Relaxed crystal structures

Mg3ZnS4 (Pmn21), relaxed in r2SCAN:
{"group": "Pmn2_1", "cell": {"a": 7.934, "b": 6.871, "c": 6.408}, "sites": [["Zn", "2a", 0, 0.8316, 0], ["Mg", "2a", 0, 0.1618, 0.4974], ["Mg", "4b", 0.2488, 0.3318, -0.0016], ["S", "2a", 0, 0.8293, 0.3661], ["S", "2a", 0, 0.1547, 0.8801], ["S", "4b", 0.2565, 0.3294, 0.381]]}

Mg3ZnS4 (P-43m), relaxed in HSEsol:
{"group": "P-43m", "cell": {"a": 5.565}, "sites": [["Mg", "3c", 0, 0.5, 0.5], ["Zn", "1a", 0, 0, 0], ["S", "4e", 0.2435, 0.2435, 0.2435]]}

ZnGa2S4 (I-4), relaxed in r2SCAN:
{"group": "I-4", "cell": {"a": 5.312, "c": 10.397}, "sites": [["Zn", "2a", 0, 0, 0], ["Ga", "2b", 0, 0, 0.5], ["Ga", "2c", 0, 0.5, 0.25], ["S", "8g", 0.241, 0.2504, 0.6301]]}
